Relaxed structures: R-3m Sb(01-15) on R-3c GaF3(0001)

4 cells of Sb(01-15) on 6 of GaF3(0001), with [2-1-10] along [1-100]; the film is strained by −0.8% and −3.4% in the plane and +0.5% along its normal. The learned potential PET-MAD placed the film on the substrate, for up to three pairs of terminations. DFT then relaxed up to 6 Å on each side of the interface, with the rest of the substrate held and the rest of the film rigid, and the same atoms of each slab alone.

The interface (F162Ga54Sb48), relaxed in r2SCAN+rVV10:
264
Lattice="-7.2437 -4.1822 0 7.2437 -12.5465 0 0 0 46.08" pbc="T T F"
F 4.893 -10.779 6.659
F 2.479 -6.597 6.659
F 0.064 -2.415 6.659
F 1.012 -11.457 6.868
F -1.402 -7.274 6.868
F -3.817 -3.092 6.868
F 0.617 -15.439 7.251
F -1.798 -11.257 7.251
F -4.212 -7.075 7.251
Ga 2.184 -15.417 8.05
Ga -0.231 -11.235 8.05
Ga -2.645 -7.053 8.05
Ga 4.934 -11.114 8.323
Ga 2.52 -6.931 8.323
Ga 0.105 -2.749 8.323
F 4.208 -12.597 9.102
F 1.794 -8.415 9.102
F -0.621 -4.233 9.102
F -0.651 -12.683 9.212
F 3.904 -9.88 9.217
F -3.066 -8.501 9.212
F 1.489 -5.698 9.217
F -5.48 -4.319 9.212
F -0.926 -1.516 9.217
F 1.587 -14.081 9.299
F 1.439 -11.011 9.319
F -0.828 -9.899 9.299
F -0.976 -6.828 9.319
F -3.242 -5.717 9.299
F -3.391 -2.646 9.319
F 6.387 -11.089 9.399
F 3.972 -6.907 9.399
F 1.558 -2.725 9.399
Ga 2.352 -9.812 10.347
Ga -0.062 -5.63 10.347
Ga -2.477 -1.447 10.347
Ga 0.075 -13.924 10.398
Ga -2.34 -9.742 10.398
Ga -4.754 -5.56 10.398
F 5.705 -12.731 11.425
F 3.29 -8.549 11.425
F 0.875 -4.366 11.425
F 0.673 -15.34 11.489
F -1.504 -13.796 11.464
F 3.285 -13.786 11.478
F 0.886 -12.644 11.487
F -1.742 -11.158 11.489
F 3.086 -11.166 11.453
F -3.919 -9.614 11.464
F 0.871 -9.604 11.478
F -1.529 -8.462 11.487
F -4.156 -6.976 11.489
F 0.671 -6.984 11.453
F -6.333 -5.432 11.464
F -1.544 -5.421 11.478
F -3.943 -4.28 11.487
F -1.744 -2.802 11.453
Ga 2.419 -12.535 12.582
Ga 0.004 -8.352 12.582
Ga 4.82 -8.376 12.559
Ga -2.41 -4.17 12.582
Ga 2.405 -4.194 12.559
Ga -0.009 -0.012 12.559
F 1.757 -13.94 13.662
F -0.879 -12.419 13.662
F 3.951 -12.419 13.662
F 1.536 -11.28 13.662
F 6.365 -11.28 13.662
F -0.657 -9.758 13.662
F 4.172 -9.758 13.662
F -3.293 -8.237 13.662
F 1.536 -8.237 13.662
F -0.879 -7.098 13.662
F 3.951 -7.098 13.662
F -3.072 -5.576 13.662
F 1.757 -5.576 13.662
F -5.708 -4.054 13.662
F -0.879 -4.054 13.662
F -3.293 -2.916 13.662
F 1.536 -2.916 13.662
F -0.657 -1.394 13.662
Ga 0 -11.152 14.761
Ga 4.829 -11.152 14.761
Ga -2.415 -6.97 14.761
Ga 2.415 -6.97 14.761
Ga -4.829 -2.788 14.761
Ga 0 -2.788 14.761
F 0.879 -15.207 15.859
F 3.293 -14.068 15.859
F 0.657 -12.546 15.859
F 5.487 -12.546 15.859
F -1.536 -11.025 15.859
F 3.293 -11.025 15.859
F 0.879 -9.886 15.859
F 5.708 -9.886 15.859
F -1.757 -8.364 15.859
F 3.072 -8.364 15.859
F -3.95 -6.843 15.859
F 0.879 -6.843 15.859
F -1.536 -5.704 15.859
F 3.293 -5.704 15.859
F -4.172 -4.182 15.859
F 0.657 -4.182 15.859
F -1.536 -2.66 15.859
F 0.879 -1.522 15.859
Ga 0 -13.94 16.958
Ga -2.415 -9.758 16.958
Ga 2.415 -9.758 16.958
Ga -4.829 -5.576 16.958
Ga 0 -5.576 16.958
Ga -2.415 -1.394 16.958
F -0.657 -15.335 18.057
F 1.536 -13.813 18.057
F -0.879 -12.674 18.057
F 3.951 -12.674 18.057
F -3.072 -11.152 18.057
F 1.757 -11.152 18.057
F -0.879 -9.631 18.057
F 3.951 -9.631 18.057
F -3.293 -8.492 18.057
F 1.536 -8.492 18.057
F -5.486 -6.97 18.057
F -0.657 -6.97 18.057
F -3.293 -5.449 18.057
F 1.536 -5.449 18.057
F -5.708 -4.31 18.057
F -0.879 -4.31 18.057
F -3.072 -2.788 18.057
F -0.879 -1.266 18.057
Ga 2.415 -12.546 19.156
Ga 0 -8.364 19.156
Ga 4.829 -8.364 19.156
Ga -2.415 -4.182 19.156
Ga 2.415 -4.182 19.156
Ga 0 0 19.156
F 0.879 -15.462 20.255
F 3.072 -13.941 20.255
F 0.879 -12.419 20.255
F 5.708 -12.419 20.255
F -1.536 -11.28 20.255
F 3.293 -11.28 20.255
F 0.657 -9.758 20.255
F 5.487 -9.758 20.255
F -1.536 -8.237 20.255
F 3.293 -8.237 20.255
F -3.95 -7.098 20.255
F 0.879 -7.098 20.255
F -1.757 -5.576 20.255
F 3.072 -5.576 20.255
F -3.95 -4.054 20.255
F 0.879 -4.054 20.255
F -1.536 -2.916 20.255
F 0.657 -1.394 20.255
Ga 0.015 -11.154 21.349
Ga 4.83 -11.154 21.334
Ga 2.412 -6.978 21.339
Ga -0.002 -2.798 21.323
Ga 2.407 -15.335 21.351
Ga -2.42 -6.952 21.361
F -0.646 -12.549 22.432
F 4.155 -12.537 22.447
F -0.853 -9.871 22.433
F -3.055 -8.369 22.439
F 3.965 -6.88 22.411
F 1.539 -5.7 22.414
F -5.495 -4.193 22.414
F -3.273 -2.666 22.425
F 1.515 -2.701 22.426
F -0.869 -1.518 22.4
F 1.495 -14.108 22.48
F 6.345 -11.068 22.467
F 1.541 -10.993 22.507
F 3.967 -9.907 22.453
F 1.775 -8.35 22.5
F -0.901 -6.765 22.506
F -3.35 -5.759 22.512
F -0.698 -4.151 22.475
Ga -2.414 -9.794 23.486
Ga -2.369 -1.393 23.484
Ga -0.082 -13.959 23.554
Ga 2.482 -9.734 23.576
Ga -4.96 -5.606 23.552
Ga 0.056 -5.5 23.552
F -6.518 -5.372 24.542
F 3.304 -13.944 24.561
F -1.601 -13.789 24.633
F 0.839 -12.63 24.606
F -1.67 -11.061 24.633
F -3.943 -9.701 24.555
F -1.549 -8.456 24.588
F -4.062 -4.266 24.6
F 0.953 -4.265 24.578
F 5.666 -12.746 24.662
F 3.361 -8.556 24.701
F 0.709 -6.907 24.7
F -1.731 -2.775 24.697
F 0.642 -15.222 24.77
F 3.09 -11.143 24.794
F 0.95 -9.666 24.768
F -4.304 -6.867 24.782
F -1.459 -5.474 24.837
Ga 2.399 -12.668 25.53
Ga -0.027 -8.337 25.573
Ga -2.526 -4.181 25.564
Ga -0.033 -16.636 25.833
Ga -2.27 -12.401 25.837
Ga -4.65 -8.472 25.777
F -3.173 -8.155 26.717
F -0.76 -12.562 26.76
F 6.044 -11.675 26.911
F 3.877 -7.35 26.901
F 1.476 -5.006 26.925
F -6.033 -4.645 26.942
F 2.682 -13.26 27.126
F -2.908 -3.903 27.216
F 0.011 -8.371 27.284
Sb 4.78 -9.807 29.116
Sb -4.258 -6.627 29.138
Sb 1.158 -11.786 29.195
Sb -0.57 -4.561 29.167
Sb 0.264 -14.431 29.819
Sb 3.853 -12.365 29.941
Sb -1.558 -7.134 29.911
Sb 2.115 -5.052 29.95
Sb -3.938 -3.011 30.916
Sb -0.321 -0.905 30.938
Sb -2.116 -10.32 30.954
Sb 1.478 -8.223 30.955
Sb 4.18 -8.713 31.715
Sb -4.872 -5.575 31.743
Sb -1.249 -3.481 31.741
Sb 0.56 -10.785 31.814
Sb -0.088 -13.861 32.706
Sb 3.528 -11.756 32.789
Sb -1.906 -6.528 32.786
Sb 1.725 -4.434 32.785
Sb 2.635 -14.408 33.469
Sb 6.266 -12.305 33.486
Sb -2.792 -9.172 33.506
Sb 0.826 -7.069 33.506
Sb 0.123 -10.041 34.953
Sb 3.744 -7.95 34.953
Sb -5.31 -4.813 34.953
Sb -1.688 -2.722 34.953
Sb -0.788 -12.646 35.77
Sb 2.833 -10.555 35.77
Sb -2.599 -5.327 35.77
Sb 1.023 -3.236 35.77
Sb 2.202 -13.629 36.794
Sb 5.824 -11.537 36.794
Sb -3.231 -8.401 36.794
Sb 0.391 -6.31 36.794
Sb -0.517 -8.924 37.523
Sb 3.105 -6.833 37.523
Sb -5.95 -3.697 37.523
Sb -2.328 -1.606 37.523
Sb -1.116 -12.061 38.693
Sb 2.505 -9.97 38.693
Sb -2.927 -4.742 38.693
Sb 0.695 -2.651 38.693
Sb 1.603 -12.592 39.396
Sb 5.225 -10.501 39.396
Sb -3.83 -7.365 39.396
Sb -0.208 -5.274 39.396

The strained slab of R-3m Sb(01-15) alone (Sb48), relaxed in r2SCAN+rVV10:
48
Lattice="-7.2437 -4.1822 0 7.2437 -12.5465 0 0 0 24" pbc="T T F"
Sb 1.192 -11.948 6.873
Sb 4.814 -9.857 6.873
Sb -4.24 -6.721 6.872
Sb -0.618 -4.63 6.873
Sb 0.282 -14.555 7.596
Sb 3.904 -12.463 7.596
Sb -1.529 -7.236 7.597
Sb 2.093 -5.145 7.597
Sb -2.111 -10.409 8.722
Sb 1.51 -8.318 8.722
Sb -3.922 -3.09 8.722
Sb -0.3 -0.999 8.722
Sb 0.587 -10.899 9.49
Sb 4.208 -8.808 9.49
Sb -4.846 -5.672 9.49
Sb -1.224 -3.581 9.49
Sb -0.067 -13.95 10.51
Sb 3.554 -11.859 10.51
Sb -1.878 -6.632 10.51
Sb 1.744 -4.541 10.51
Sb 2.657 -14.487 11.266
Sb 6.279 -12.396 11.266
Sb -2.776 -9.259 11.266
Sb 0.846 -7.168 11.266
Sb 0.161 -10.167 12.702
Sb 3.782 -8.076 12.702
Sb -5.272 -4.94 12.702
Sb -1.65 -2.849 12.702
Sb -0.75 -12.772 13.519
Sb 2.871 -10.681 13.519
Sb -2.561 -5.453 13.519
Sb 1.061 -3.362 13.519
Sb 2.24 -13.755 14.543
Sb 5.861 -11.664 14.543
Sb -3.193 -8.527 14.543
Sb 0.429 -6.436 14.543
Sb -0.479 -9.051 15.272
Sb 3.143 -6.96 15.272
Sb -5.912 -3.823 15.272
Sb -2.29 -1.732 15.272
Sb -1.079 -12.188 16.442
Sb 2.543 -10.097 16.442
Sb -2.889 -4.869 16.442
Sb 0.732 -2.778 16.442
Sb 1.641 -12.719 17.145
Sb 5.263 -10.628 17.145
Sb -3.792 -7.491 17.145
Sb -0.17 -5.4 17.145
